Relaxed point defects in CdTe (P63mc)

Each is one defect in a periodic cell, named by the atoms that it adds and removes. Nearby atoms may have rearranged, and its site needn't be the most stable one. Unless it was free, the lattice is the bulk crystal's, which may come from another functional.

One Te vacancy (Cd24Te23, charge +2), relaxed in r2SCAN+rVV10:
47
Lattice="9.209 0 -7.5497 -4.6045 7.9753 -7.5497 4.6045 7.9753 7.5497" pbc="T T T"
Cd 4.642 5.296 -11.249
Cd 1.76 9.001 -11.124
Te 4.558 5.314 -8.459
Te 6.898 9.294 -8.46
Te 2.268 9.26 -8.44
Cd 6.849 6.619 -7.556
Cd 4.576 10.616 -7.6
Cd 6.894 14.578 -7.562
Cd 2.242 6.586 -7.497
Cd 9.209 10.602 -7.501
Te 4.597 2.744 -4.769
Te -2.304 6.602 -4.76
Te 4.622 10.664 -4.789
Te 2.315 6.678 -4.692
Te 6.855 6.688 -4.742
Te 9.215 10.642 -4.697
Te 0.07 10.727 -4.74
Te 6.968 14.577 -4.747
Cd 2.336 1.344 -3.801
Cd 0.033 5.33 -3.785
Cd 2.362 9.345 -3.785
Cd 6.889 9.357 -3.781
Cd 4.633 13.283 -3.791
Cd 4.594 5.362 -3.704
Cd 0.071 13.342 -3.68
Cd 9.239 5.985 -3.583
Cd -1.71 9.006 -3.579
Te 2.346 1.268 -0.951
Te 11.406 9.247 -0.968
Te 2.275 9.311 -0.965
Te 6.85 9.288 -0.963
Te 4.592 13.251 -0.971
Te 4.6 5.309 -0.914
Te 9.166 5.314 -0.916
Te -0.021 5.367 -0.936
Te -0.027 13.252 -0.899
Cd -0.034 2.624 -0.741
Cd 4.586 2.67 -0.002
Cd 2.314 6.665 -0.045
Cd 6.864 6.665 0.038
Cd 4.567 10.611 0.012
Cd 9.127 10.625 -0.046
Cd 2.295 14.548 -0.038
Te 2.406 6.653 2.781
Te 6.943 6.663 2.845
Te 4.626 10.648 2.846
Cd 2.314 9.315 3.733

One Te vacancy (Cd24Te23, charge -2), relaxed in r2SCAN+rVV10:
47
Lattice="9.209 0 -7.5497 -4.6045 7.9753 -7.5497 4.6045 7.9753 7.5497" pbc="T T T"
Cd 6.337 9.479 -12.099
Te 6.831 9.327 -8.856
Te 2.39 9.31 -8.589
Te 4.6 5.296 -8.548
Cd 6.931 6.72 -7.69
Cd 2.32 6.672 -7.556
Cd 0.089 10.607 -7.593
Cd 9.069 10.575 -7.632
Cd 4.686 2.641 -7.533
Cd -2.249 6.605 -7.524
Cd 4.673 10.601 -7.509
Cd 6.899 14.682 -7.44
Cd 9.422 2.281 -6.778
Te 6.891 6.738 -4.817
Te 9.231 10.641 -4.752
Te 4.726 2.687 -4.706
Te -2.242 6.619 -4.677
Te 2.193 6.672 -4.695
Te -0.125 10.624 -4.746
Te 4.578 10.741 -4.668
Te 6.992 15.037 -4.626
Cd 7.557 2.24 -3.856
Cd 4.586 5.396 -3.875
Cd 9.144 13.362 -3.874
Cd 2.415 1.324 -3.817
Cd 8.771 4.734 -3.763
Cd 2.221 9.365 -3.765
Cd 6.896 9.353 -3.776
Cd 4.751 13.471 -3.825
Cd 11.497 9.164 -3.723
Cd -0.014 5.195 -3.583
Te 2.373 1.288 -1
Te 4.565 5.329 -0.991
Te 4.645 13.24 -0.97
Te 9.257 5.32 -0.912
Te 2.257 9.245 -0.911
Te 6.953 9.272 -0.928
Te 11.69 9.372 -0.858
Te -0.014 13.298 -0.917
Te -0.035 5.034 -0.734
Cd 6.911 6.57 0.002
Cd 4.608 10.572 0.002
Cd 2.208 6.554 0.091
Te 6.877 6.615 2.842
Te 4.614 10.542 2.847
Te 2.036 6.462 2.938
Cd 4.492 5.32 3.768

One Te vacancy (Cd24Te23, charge -1, atomic moments summing to 0.5 μB), relaxed in r2SCAN+rVV10:
47
Lattice="9.209 0 -7.5497 -4.6045 7.9753 -7.5497 4.6045 7.9753 7.5497" pbc="T T T"
Cd 6.342 9.496 -11.877
Te 6.82 9.319 -8.817
Te 2.394 9.336 -8.692
Te 4.588 5.279 -8.541
Cd 6.91 6.689 -7.692
Cd 2.318 6.697 -7.61
Cd 0.104 10.623 -7.62
Cd 9.083 10.578 -7.628
Cd 4.662 2.641 -7.474
Cd -2.265 6.596 -7.508
Cd 4.636 10.574 -7.491
Cd 6.895 14.638 -7.481
Cd 9.341 2.398 -6.817
Te 6.889 6.678 -4.817
Te -0.161 10.625 -4.773
Te 9.21 10.61 -4.754
Te -2.292 6.656 -4.667
Te 2.206 6.667 -4.738
Te 4.563 10.705 -4.664
Te 6.979 14.977 -4.665
Te 4.808 2.642 -4.646
Cd 7.692 2.086 -4.004
Cd 4.566 5.357 -3.865
Cd 9.126 13.32 -3.863
Cd 8.937 4.889 -3.809
Cd 2.189 9.343 -3.77
Cd 6.889 9.311 -3.761
Cd 4.727 13.441 -3.822
Cd 2.408 1.348 -3.734
Cd 11.502 9.219 -3.703
Cd -0.018 5.236 -3.621
Te 4.563 5.34 -0.99
Te 4.631 13.258 -0.97
Te 2.317 1.319 -0.886
Te 9.228 5.276 -0.949
Te 2.254 9.255 -0.921
Te 6.946 9.285 -0.918
Te -0.009 13.287 -0.933
Te 11.654 9.359 -0.834
Te -0.029 5.057 -0.749
Cd 6.906 6.589 -0.008
Cd 4.6 10.586 0.004
Cd 2.219 6.576 0.072
Te 6.892 6.65 2.843
Te 2.108 6.5 2.923
Te 4.628 10.566 2.857
Cd 4.546 5.309 3.763

One Te vacancy (Cd24Te23, charge -3, atomic moments summing to 0.5 μB), relaxed in r2SCAN+rVV10:
47
Lattice="9.209 0 -7.5497 -4.6045 7.9753 -7.5497 4.6045 7.9753 7.5497" pbc="T T T"
Cd 5.987 9.439 -12.005
Te 6.834 9.334 -8.755
Te 4.613 5.29 -8.536
Te 2.334 9.328 -8.496
Cd 2.33 6.67 -7.557
Cd 6.916 6.744 -7.626
Cd 9.076 10.573 -7.585
Cd 4.716 2.626 -7.519
Cd -0.002 10.569 -7.518
Cd 4.651 10.622 -7.479
Cd 6.888 14.673 -7.438
Cd 9.425 2.56 -6.818
Te 6.891 6.743 -4.769
Te 4.898 2.639 -4.69
Te -2.252 6.651 -4.73
Te 2.266 6.661 -4.701
Te -0.287 10.549 -4.689
Te 9.24 10.632 -4.717
Te 4.539 10.724 -4.635
Te 6.998 14.976 -4.616
Cd 2.522 1.344 -3.855
Cd 8.842 4.703 -3.912
Cd 9.186 13.355 -3.868
Cd 4.623 5.324 -3.844
Cd 2.135 9.373 -3.799
Cd 6.883 9.363 -3.763
Cd 4.753 13.451 -3.838
Cd 7.826 2.113 -3.731
Cd -0.018 5.24 -3.713
Cd 11.528 9.162 -3.723
Te 2.312 1.314 -1.046
Te 4.57 5.3 -0.96
Te 9.265 5.316 -0.961
Te 4.635 13.26 -0.969
Te -0.058 5.148 -0.873
Te 2.257 9.264 -0.932
Te 6.955 9.277 -0.91
Te 11.699 9.359 -0.881
Te -0.024 13.284 -0.942
Cd 2.207 6.567 0.047
Cd 6.936 6.555 -0.006
Cd 4.602 10.587 0.003
Cd 2.322 14.617 -0.02
Te 6.873 6.608 2.837
Te 4.663 10.532 2.839
Te 2.059 6.478 2.894
Cd 4.493 5.266 3.732

One interstitial Te atom (Cd24Te25, charge -2), loosely relaxed in r2SCAN+rVV10:
49
Lattice="9.209 0 -7.5497 -4.6045 7.9753 -7.5497 4.6045 7.9753 7.5497" pbc="T T T"
Te 4.513 7.943 -13.404
Cd 2.539 9.163 -11.557
Cd 4.561 5.603 -11.545
Cd 6.761 9.225 -11.482
Te 2.356 9.257 -8.652
Te 4.592 5.367 -8.639
Te 6.849 9.268 -8.586
Cd 2.259 6.602 -7.656
Cd 6.922 6.614 -7.621
Cd 0.089 10.581 -7.648
Cd 9.144 10.58 -7.63
Cd 4.574 10.657 -7.619
Cd 9.222 2.501 -7.349
Cd -2.464 6.69 -7.331
Cd 6.954 14.675 -7.281
Te 4.778 2.632 -4.818
Te 2.513 6.565 -4.808
Te 6.968 6.804 -4.772
Te 4.468 10.535 -4.772
Te -0.05 10.553 -4.815
Te 9.182 10.808 -4.804
Te 9.293 3.186 -4.496
Te -1.839 6.452 -4.482
Te 6.359 14.325 -4.416
Cd 2.503 1.274 -3.826
Cd 4.814 5.272 -3.813
Cd 2.207 9.177 -3.81
Cd 6.896 9.46 -3.825
Cd 0.407 5.164 -3.609
Cd 9.317 5.768 -3.609
Cd 4.137 13.03 -3.532
Te 11.434 9.357 -1.051
Te 2.386 1.329 -1.035
Te 4.638 5.305 -0.985
Te 2.266 9.239 -0.978
Te 6.863 9.333 -0.984
Te -0.061 13.205 -1.044
Te 0.041 5.182 -0.824
Te 9.26 5.418 -0.825
Te 4.433 13.265 -0.76
Cd 9.184 10.709 -0.102
Cd 2.305 6.586 0.008
Cd 6.906 6.672 0.005
Cd 4.546 10.588 0.031
Te 6.739 6.609 2.813
Te 2.392 6.886 2.799
Te 4.766 10.573 2.834
Cd 4.469 5.22 3.725
Cd 2.303 9.557 3.731

One interstitial Te atom (Cd24Te25, charge -1, atomic moments summing to 0.6 μB), loosely relaxed in r2SCAN+rVV10:
49
Lattice="9.209 0 -7.5497 -4.6045 7.9753 -7.5497 4.6045 7.9753 7.5497" pbc="T T T"
Te 4.421 8.083 -13.345
Cd 4.575 5.554 -11.453
Cd 2.448 9.194 -11.492
Te 4.58 5.367 -8.586
Te 2.334 9.262 -8.627
Te 6.889 9.278 -8.551
Cd 2.233 6.604 -7.648
Cd 6.917 6.616 -7.615
Cd 0.075 10.614 -7.627
Cd 4.585 10.622 -7.628
Cd 9.167 10.614 -7.588
Cd 9.203 2.571 -7.475
Cd -2.444 6.717 -7.33
Cd 6.877 14.709 -7.344
Te 4.746 2.641 -4.819
Te 2.456 6.556 -4.805
Te 6.966 6.763 -4.772
Te 4.494 10.465 -4.793
Te 0.013 10.609 -4.786
Te 9.193 10.787 -4.774
Te 9.357 3.092 -4.555
Te -1.925 6.479 -4.507
Te 6.43 14.311 -4.474
Cd -2.315 9.262 -3.859
Cd 2.486 1.278 -3.807
Cd 4.771 5.282 -3.825
Cd 2.222 9.161 -3.789
Cd 6.92 9.42 -3.814
Cd -0.053 13.242 -3.753
Cd 0.33 5.149 -3.665
Cd 9.317 5.737 -3.658
Cd 4.2 12.959 -3.594
Te 11.419 9.362 -1.071
Te 2.375 1.338 -1.005
Te 4.632 5.312 -0.999
Te 2.264 9.266 -0.965
Te 6.858 9.313 -0.983
Te -0.069 13.274 -0.951
Te 0.04 5.238 -0.868
Te 9.237 5.368 -0.88
Te 4.433 13.271 -0.817
Cd 9.16 10.689 -0.102
Cd 2.321 6.608 -0.011
Cd 6.903 6.652 -0.005
Cd 4.56 10.602 0.022
Te 6.818 6.609 2.814
Te 2.424 6.814 2.794
Te 4.745 10.545 2.829
Cd 2.294 9.481 3.704

Cd in place of one Te atom (Cd25Te23, charge +2), relaxed in r2SCAN+rVV10:
48
Lattice="9.209 0 -7.5497 -4.6045 7.9753 -7.5497 4.6045 7.9753 7.5497" pbc="T T T"
Cd 4.63 5.3 -11.282
Cd 2.074 9.186 -11.212
Cd 4.641 10.646 -10.932
Te 4.558 5.308 -8.481
Te 2.282 9.286 -8.421
Te 6.857 9.308 -8.44
Cd 6.839 6.604 -7.552
Cd 2.264 6.595 -7.5
Cd 9.2 10.622 -7.502
Cd 6.933 14.6 -7.532
Cd 4.556 10.628 -7.43
Te 4.643 2.721 -4.749
Te -2.309 6.62 -4.743
Te 2.315 6.678 -4.694
Te 6.887 6.678 -4.736
Te 9.204 10.635 -4.698
Te 0.024 10.701 -4.721
Te 4.604 10.676 -4.652
Te 6.96 14.63 -4.72
Cd 2.371 1.332 -3.804
Cd 0.029 5.323 -3.799
Cd 4.605 5.355 -3.747
Cd 9.221 5.678 -3.662
Cd -1.96 9.122 -3.652
Cd 2.307 9.326 -3.735
Cd 6.904 9.334 -3.737
Cd 0.059 13.33 -3.702
Cd 4.636 13.338 -3.744
Te 2.358 1.279 -0.953
Te 11.416 9.247 -0.98
Te 4.602 5.316 -0.944
Te 9.195 5.305 -0.888
Te -0.027 5.372 -0.946
Te 2.268 9.305 -0.921
Te 6.871 9.29 -0.925
Te -0.014 13.262 -0.912
Te 4.595 13.266 -0.931
Cd -0.027 2.629 -0.717
Cd 4.578 2.698 0.015
Cd 2.313 6.643 -0.034
Cd 6.865 6.652 0.029
Cd 4.575 10.613 0.031
Cd 9.158 10.632 -0.022
Cd 2.292 14.57 -0.019
Te 2.366 6.603 2.79
Te 6.937 6.652 2.838
Te 4.629 10.618 2.865
Cd 2.292 9.271 3.716

Cd in place of one Te atom (Cd25Te23, charge +4), relaxed in r2SCAN+rVV10:
48
Lattice="9.209 0 -7.5497 -4.6045 7.9753 -7.5497 4.6045 7.9753 7.5497" pbc="T T T"
Cd 1.769 8.983 -11.262
Cd 4.554 10.571 -9.785
Te 4.551 5.254 -8.518
Te 2.342 9.3 -8.481
Te 6.813 9.315 -8.533
Cd 6.83 6.533 -7.637
Cd 2.295 6.531 -7.529
Cd 9.198 10.675 -7.545
Cd 4.608 10.568 -6.926
Te 4.616 2.781 -4.766
Te -2.324 6.59 -4.762
Te 2.314 6.705 -4.75
Te 6.828 6.743 -4.822
Te 9.22 10.639 -4.76
Te 0.113 10.746 -4.818
Te 6.977 14.556 -4.834
Te 4.628 10.703 -4.282
Cd 0.045 5.339 -3.831
Cd 4.59 5.407 -3.759
Cd 9.227 6.061 -3.724
Cd -1.673 9.013 -3.734
Cd 2.262 9.285 -3.703
Cd 7.019 9.324 -3.689
Cd 9.23 13.245 -3.747
Cd 0.118 13.348 -3.729
Cd 4.628 13.47 -3.715
Te 2.356 1.262 -1.021
Te 9.164 5.189 -1.005
Te 4.556 5.335 -0.982
Te -0.023 5.351 -0.988
Te 11.387 9.227 -1.042
Te 0.015 13.276 -0.961
Te 6.884 9.245 -0.907
Te 2.218 9.287 -0.914
Te 4.599 13.283 -0.927
Cd -0.044 2.597 -0.797
Cd 4.528 2.725 -0.083
Cd 11.543 6.602 -0.11
Cd 2.27 6.639 -0.032
Cd 6.82 6.605 -0.015
Cd 4.557 10.593 -0.04
Cd 9.157 10.589 -0.025
Cd 2.304 14.586 -0.027
Te 2.445 6.655 2.774
Te 6.956 6.683 2.773
Te 4.638 10.672 2.787
Cd 2.342 9.339 3.662
Cd 6.937 9.34 3.682

Cd in place of one Te atom (Cd25Te23, charge -2), relaxed in r2SCAN+rVV10:
48
Lattice="9.209 0 -7.5497 -4.6045 7.9753 -7.5497 4.6045 7.9753 7.5497" pbc="T T T"
Cd 4.621 5.555 -11.377
Te 2.31 9.294 -8.585
Te 4.607 5.338 -8.525
Te 6.939 9.226 -8.308
Cd 8.805 2.412 -7.552
Cd 2.29 6.656 -7.567
Cd 0.006 10.555 -7.552
Cd 6.982 6.523 -7.481
Cd -2.289 6.709 -7.54
Cd 4.568 10.552 -7.45
Cd 9.208 10.665 -7.508
Cd 6.956 14.641 -7.38
Cd 9.63 2.376 -5.059
Te 4.48 2.775 -4.845
Te 7.04 6.615 -4.653
Te 2.259 6.711 -4.729
Te -2.225 6.811 -4.709
Te 0.243 10.684 -4.721
Te 9.281 10.799 -4.698
Te 4.724 10.727 -4.627
Te 6.983 15.088 -4.602
Cd 7.081 2.277 -3.856
Cd 4.609 5.436 -3.86
Cd 2.343 1.316 -3.765
Cd -0.067 5.276 -3.834
Cd 7.036 9.307 -3.838
Cd 4.779 13.468 -3.815
Cd 2.457 9.343 -3.685
Cd -2.154 9.615 -3.573
Cd 8.787 4.534 -3.434
Te 11.251 9.113 -1.235
Te 2.245 1.374 -0.984
Te -0.039 5.136 -1.022
Te 4.588 5.267 -0.994
Te 6.844 9.237 -0.989
Te 0 13.318 -0.951
Te 4.592 13.269 -0.963
Te 2.254 9.183 -0.866
Te 9.248 5.28 -0.732
Cd 9.147 10.618 -0.119
Cd 6.874 6.584 0.03
Cd 4.565 10.587 -0.029
Cd 2.231 6.453 0.052
Te 4.594 10.559 2.795
Te 2.022 6.332 2.861
Te 6.914 6.642 2.859
Cd 2.253 9.08 3.499
Cd 4.522 5.367 3.732

Cd in place of one Te atom (Cd25Te23, charge -4), relaxed in r2SCAN+rVV10:
48
Lattice="9.209 0 -7.5497 -4.6045 7.9753 -7.5497 4.6045 7.9753 7.5497" pbc="T T T"
Cd 4.643 5.422 -11.292
Cd 4.573 10.888 -10.683
Te 2.214 9.229 -8.579
Te 6.884 9.206 -8.525
Te 4.608 5.299 -8.448
Cd 6.997 6.621 -7.466
Cd 2.294 6.673 -7.495
Cd -0.069 10.465 -7.541
Cd 4.54 10.546 -7.537
Cd 9.084 10.584 -7.529
Cd 9.256 2.5 -6.199
Cd 9.497 4.988 -4.906
Te 4.476 2.649 -4.744
Te 2.397 6.644 -4.656
Te -2.251 6.68 -4.729
Te 0.109 10.648 -4.707
Te 4.639 10.656 -4.697
Te 9.222 10.715 -4.688
Te 6.902 14.632 -4.699
Te 7.03 6.629 -4.626
Cd 7.177 1.591 -4.476
Cd -2.561 9.567 -4.332
Cd 4.73 5.269 -3.759
Cd 2.366 9.314 -3.754
Cd 6.94 9.292 -3.796
Cd 0.021 5.414 -3.687
Cd 4.643 13.317 -3.741
Cd 2.249 1.373 -3.601
Cd 11.501 9.402 -3.629
Te 9.137 5.261 -1.011
Te -0.032 5.103 -0.918
Te 4.588 5.238 -0.915
Te 6.843 9.244 -0.938
Te 2.257 9.307 -0.924
Te 11.605 9.333 -0.854
Te -0.07 13.273 -0.938
Te 4.571 13.275 -0.9
Te 2.053 1.404 -0.816
Cd 2.216 6.579 -0.095
Cd 11.357 6.634 -0.006
Cd 9.206 10.547 -0.036
Cd 2.241 14.662 -0.013
Cd 6.919 6.553 0.068
Cd 4.574 10.603 0.065
Te 2.48 6.86 2.736
Te 6.942 6.705 2.902
Te 4.592 10.71 2.871
Cd 4.614 5.329 3.759

Cd in place of one Te atom (Cd25Te23, charge +1, atomic moments summing to 0.4 μB), loosely relaxed in r2SCAN+rVV10:
48
Lattice="9.209 0 -7.5497 -4.6045 7.9753 -7.5497 4.6045 7.9753 7.5497" pbc="T T T"
Cd 4.64 5.296 -11.273
Cd 2.09 9.195 -11.173
Te 6.92 9.306 -8.564
Te 4.571 5.316 -8.469
Te 2.373 9.321 -8.431
Cd 6.907 14.587 -7.555
Cd 4.564 2.678 -7.516
Cd 2.278 6.637 -7.488
Cd 6.827 6.688 -7.524
Cd 9.193 10.598 -7.508
Cd 0.067 10.672 -7.473
Cd 4.697 10.68 -7.509
Te 4.638 2.732 -4.691
Te -2.228 6.489 -4.697
Te 2.295 6.669 -4.676
Te 6.813 6.795 -4.72
Te -0.04 10.632 -4.679
Te 9.209 10.625 -4.689
Te 4.571 10.694 -4.705
Te 6.974 14.639 -4.727
Cd 9.227 2.687 -4.558
Cd -2.331 9.153 -3.869
Cd 9.036 5.39 -3.806
Cd 2.366 1.321 -3.723
Cd 0.081 5.261 -3.667
Cd 4.61 5.396 -3.708
Cd 2.289 9.338 -3.726
Cd 11.494 9.275 -3.738
Cd 6.868 9.419 -3.699
Cd 0.007 13.297 -3.732
Cd 4.637 13.336 -3.744
Te 9.203 5.333 -0.964
Te 2.406 1.267 -0.872
Te 4.6 5.318 -0.904
Te 2.309 9.31 -0.904
Te 6.895 9.297 -0.89
Te 11.488 9.302 -0.874
Te -0.006 13.26 -0.921
Te 4.62 13.276 -0.931
Te -0.003 5.371 -0.822
Cd 0.054 2.643 -0.41
Cd 2.295 14.532 0.045
Cd 6.907 6.632 0.051
Cd 2.346 6.681 0.093
Cd 4.602 10.638 0.075
Te 2.266 6.599 2.902
Te 6.918 6.65 2.868
Te 4.639 10.58 2.91

Cd in place of one Te atom (Cd25Te23, charge +3, atomic moments summing to 0.5 μB), relaxed in r2SCAN+rVV10:
48
Lattice="9.209 0 -7.5497 -4.6045 7.9753 -7.5497 4.6045 7.9753 7.5497" pbc="T T T"
Cd 2.101 9.186 -11.274
Cd 4.588 10.589 -10.271
Te 4.553 5.275 -8.509
Te 6.818 9.319 -8.453
Te 2.323 9.297 -8.437
Cd 6.832 6.563 -7.601
Cd 6.931 14.575 -7.595
Cd 2.28 6.562 -7.525
Cd 9.199 10.649 -7.53
Cd 4.556 10.577 -7.179
Te 4.664 2.734 -4.751
Te 6.871 6.689 -4.776
Te 0.029 10.707 -4.757
Te 6.972 14.63 -4.772
Te -2.329 6.632 -4.747
Te 2.318 6.7 -4.73
Te 9.208 10.638 -4.732
Te 4.619 10.691 -4.475
Cd 2.368 1.35 -3.838
Cd 0.031 5.35 -3.828
Cd 4.595 5.37 -3.767
Cd 9.224 13.266 -3.756
Cd 9.225 5.787 -3.689
Cd -1.96 9.138 -3.697
Cd 2.276 9.315 -3.719
Cd 6.964 9.317 -3.717
Cd 0.087 13.334 -3.734
Cd 4.642 13.416 -3.729
Te 2.36 1.271 -0.991
Te 4.575 5.32 -0.97
Te -0.025 5.361 -0.979
Te 11.401 9.23 -1.012
Te 9.179 5.203 -0.926
Te 2.247 9.295 -0.918
Te 6.883 9.263 -0.919
Te 0.001 13.269 -0.947
Te 4.594 13.272 -0.93
Cd -0.035 2.611 -0.765
Cd 4.56 2.708 -0.028
Cd 2.29 6.639 -0.03
Cd 6.841 6.621 -0.001
Cd 4.57 10.599 -0.007
Cd 9.16 10.608 -0.016
Cd 2.295 14.578 -0.019
Te 2.391 6.627 2.79
Te 6.95 6.667 2.799
Te 4.642 10.651 2.827
Cd 2.317 9.311 3.69

Cd in place of one Te atom (Cd25Te23, charge -3, atomic moments summing to 0.5 μB), relaxed in r2SCAN+rVV10:
48
Lattice="9.209 0 -7.5497 -4.6045 7.9753 -7.5497 4.6045 7.9753 7.5497" pbc="T T T"
Cd 4.64 5.513 -11.392
Cd 6.827 9.68 -11.009
Te 4.581 5.332 -8.526
Te 2.255 9.306 -8.463
Te 6.888 9.244 -8.217
Cd 8.868 2.631 -7.717
Cd -2.349 6.734 -7.543
Cd 2.28 6.659 -7.528
Cd -0.077 10.553 -7.479
Cd 9.192 10.681 -7.496
Cd 6.924 6.522 -7.418
Cd 4.517 10.604 -7.39
Cd 6.91 14.656 -7.38
Cd 9.616 2.326 -5.248
Te 4.618 2.718 -4.825
Te 2.349 6.701 -4.7
Te -2.262 6.864 -4.722
Te 0.125 10.621 -4.651
Te 9.286 10.766 -4.683
Te 7.106 6.539 -4.605
Te 4.721 10.7 -4.576
Te 6.982 15.014 -4.587
Cd -0.056 5.344 -3.973
Cd 2.412 1.323 -3.854
Cd 7.036 9.238 -3.852
Cd 7.266 2.081 -3.767
Cd 4.673 5.363 -3.832
Cd 4.781 13.436 -3.796
Cd 2.417 9.356 -3.703
Cd 9.01 4.4 -3.531
Te 11.291 9.155 -1.218
Te 2.239 1.369 -1.072
Te -0.073 5.318 -1.145
Te 4.565 5.256 -0.963
Te 6.842 9.24 -0.986
Te -0.039 13.323 -0.964
Te 2.246 9.219 -0.871
Te 4.563 13.298 -0.932
Te 9.229 5.291 -0.787
Cd 9.152 10.613 -0.089
Cd 6.867 6.577 0.025
Cd 4.564 10.608 -0.026
Cd 2.211 6.488 0.05
Te 4.632 10.59 2.791
Te 2.039 6.378 2.853
Te 6.913 6.612 2.851
Cd 2.312 9.1 3.505
Cd 4.515 5.344 3.704

One interstitial Cd atom (Cd49Te48, charge +2), relaxed in r2SCAN+rVV10:
97
Lattice="0 0 15.0995 13.8136 7.9753 0 0 15.9505 0" pbc="T T T"
Cd 4.608 10.567 -0.001
Cd 9.191 10.617 0.003
Cd 4.588 18.597 0.007
Cd 13.796 18.596 0.003
Cd 0.024 0.016 1.348
Te 0.006 2.613 2.821
Te 4.639 2.68 2.823
Te 2.345 6.633 2.813
Te 6.918 6.69 2.813
Te 11.577 6.683 2.818
Te 0.011 10.604 2.819
Te 4.58 10.634 2.816
Te 9.188 10.659 2.819
Te 11.493 14.608 2.813
Te 2.263 14.653 2.817
Te 6.915 14.669 2.811
Te 9.251 18.6 2.813
Cd 4.651 5.329 3.804
Cd 9.124 5.271 3.777
Cd 0.013 5.438 3.786
Cd 2.301 9.281 3.798
Cd 6.893 9.345 3.798
Cd 4.714 13.252 3.788
Cd 9.185 13.308 3.796
Cd 6.937 17.32 3.805
Cd 11.537 17.256 3.801
Cd 2.397 1.388 3.88
Cd 11.43 9.366 3.875
Cd 0.012 13.195 3.875
Te 4.597 5.295 6.61
Te 2.276 9.29 6.606
Te 6.891 9.3 6.605
Te 4.572 13.292 6.587
Te 9.186 13.273 6.604
Te 13.8 13.259 6.586
Te 6.884 17.279 6.611
Te 11.502 17.264 6.608
Te 9.214 21.266 6.581
Te 11.486 9.298 6.664
Te 2.29 17.268 6.667
Te 13.799 21.245 6.664
Cd 2.291 6.63 7.53
Cd 6.896 6.638 7.532
Cd 4.58 10.62 7.529
Cd 6.89 14.615 7.53
Cd 11.491 14.602 7.528
Cd 9.197 18.597 7.532
Cd 9.17 10.632 7.593
Cd 13.794 10.626 7.595
Cd 2.289 14.604 7.596
Cd 4.6 18.604 7.601
Cd 13.795 18.572 7.592
Cd 11.492 22.582 7.591
Te 4.621 10.639 10.35
Te 11.52 14.638 10.35
Te 0.01 2.684 10.419
Te 4.61 2.664 10.42
Te 2.326 6.663 10.351
Te 6.915 6.661 10.354
Te 11.519 6.653 10.413
Te 0.015 10.645 10.41
Te 9.223 10.643 10.413
Te 2.325 14.623 10.419
Te 6.93 14.637 10.352
Te 9.224 18.615 10.354
Cd 2.304 1.336 11.325
Cd 4.619 5.34 11.305
Cd 9.198 5.316 11.285
Cd 0.015 5.368 11.282
Cd 2.33 9.313 11.304
Cd 6.91 9.311 11.309
Cd 11.525 9.316 11.325
Cd 0.013 13.302 11.321
Cd 4.651 13.288 11.283
Cd 9.225 13.317 11.305
Cd 6.932 17.287 11.306
Cd 11.515 17.287 11.306
Te 4.57 5.288 14.132
Te 2.287 9.325 14.13
Te 6.915 9.277 14.136
Te 4.707 13.216 14.117
Te 9.221 13.261 14.132
Te 13.802 13.417 14.117
Te 6.867 17.26 14.133
Te 11.498 17.298 14.133
Te 9.091 21.197 14.117
Te 11.537 9.269 14.195
Te 2.242 17.243 14.202
Te 13.802 21.299 14.191
Cd 13.788 10.823 15.013
Cd 2.453 14.502 15.01
Cd 11.343 22.49 15.022
Cd 6.839 6.64 15.098
Cd 2.331 6.683 15.094
Cd 6.955 14.622 15.093
Cd 11.456 14.656 15.095
Cd 9.173 18.547 15.097

Te in place of one Cd atom (Cd47Te49, charge +2), relaxed in r2SCAN+rVV10:
96
Lattice="0 0 15.0995 13.8136 7.9753 0 0 15.9505 0" pbc="T T T"
Cd 6.906 6.645 0.024
Cd 6.888 14.615 0.022
Cd 13.798 18.593 0.021
Cd 4.705 2.717 0.06
Cd 2.401 6.704 0.054
Cd 9.105 10.692 0.063
Cd 2.28 14.479 0.074
Cd 11.385 14.667 0.072
Cd 11.503 22.474 0.062
Te 6.93 6.66 2.831
Te 0.015 10.64 2.829
Te 4.621 10.646 2.81
Te 6.915 14.638 2.83
Te 9.225 18.621 2.809
Te 4.65 2.689 2.857
Te 2.351 6.674 2.852
Te 9.195 10.667 2.857
Te 2.316 14.594 2.866
Te 11.494 14.651 2.864
Te 11.528 22.571 2.858
Te 0.018 2.67 2.965
Cd 4.65 5.348 3.825
Cd 0.018 5.459 3.809
Cd 2.326 9.349 3.789
Cd 6.892 9.308 3.788
Cd 11.418 9.254 3.805
Cd 0.012 13.269 3.825
Cd 4.646 13.28 3.794
Cd 9.192 13.325 3.822
Cd 2.429 17.228 3.812
Cd 6.954 17.285 3.791
Cd 11.52 17.328 3.792
Cd 9.202 21.255 3.79
Te 4.598 5.31 6.628
Te 2.288 9.301 6.599
Te 6.887 9.296 6.6
Te 11.494 9.292 6.614
Te 4.592 13.278 6.603
Te 9.192 13.284 6.625
Te 13.803 13.284 6.613
Te 2.292 17.269 6.616
Te 6.898 17.266 6.601
Te 11.496 17.274 6.601
Te 9.193 21.252 6.601
Te 13.801 21.25 6.628
Cd 6.903 6.644 7.545
Cd 2.3 6.652 7.538
Cd 4.589 10.623 7.545
Cd 9.177 10.624 7.542
Cd 13.797 10.622 7.537
Cd 2.294 14.597 7.543
Cd 6.884 14.613 7.544
Cd 11.489 14.623 7.537
Cd 4.609 18.599 7.543
Cd 9.195 18.597 7.545
Cd 13.797 18.589 7.547
Cd 11.49 22.569 7.541
Te 0.012 2.672 10.38
Te 2.331 6.672 10.369
Te 6.927 6.658 10.368
Te 0.017 10.642 10.369
Te 4.618 10.646 10.369
Te 9.199 10.651 10.371
Te 2.325 14.612 10.371
Te 6.918 14.636 10.366
Te 11.512 14.647 10.367
Te 4.638 18.624 10.374
Te 9.224 18.621 10.37
Te 11.524 22.587 10.371
Cd 0.015 5.351 11.213
Cd 11.504 9.307 11.212
Cd 2.329 17.282 11.211
Cd 4.628 5.335 11.298
Cd 9.213 5.32 11.313
Cd 2.318 9.334 11.314
Cd 6.902 9.306 11.314
Cd 0.018 13.292 11.298
Cd 4.635 13.294 11.312
Cd 9.213 13.312 11.295
Cd 6.937 17.286 11.315
Cd 11.526 17.309 11.31
Te 4.61 5.32 14.129
Te 9.19 5.31 14.142
Te 11.391 9.234 14.116
Te 2.29 9.318 14.142
Te 6.9 9.289 14.142
Te 4.6 13.288 14.14
Te 9.18 13.295 14.128
Te 13.799 13.419 14.125
Te 2.412 17.197 14.122
Te 6.91 17.262 14.142
Te 11.509 17.273 14.138
Te 13.799 21.239 14.13
Te 0.007 2.649 15.098
Cd 4.6 10.628 15.096
Cd 9.203 18.6 15.096
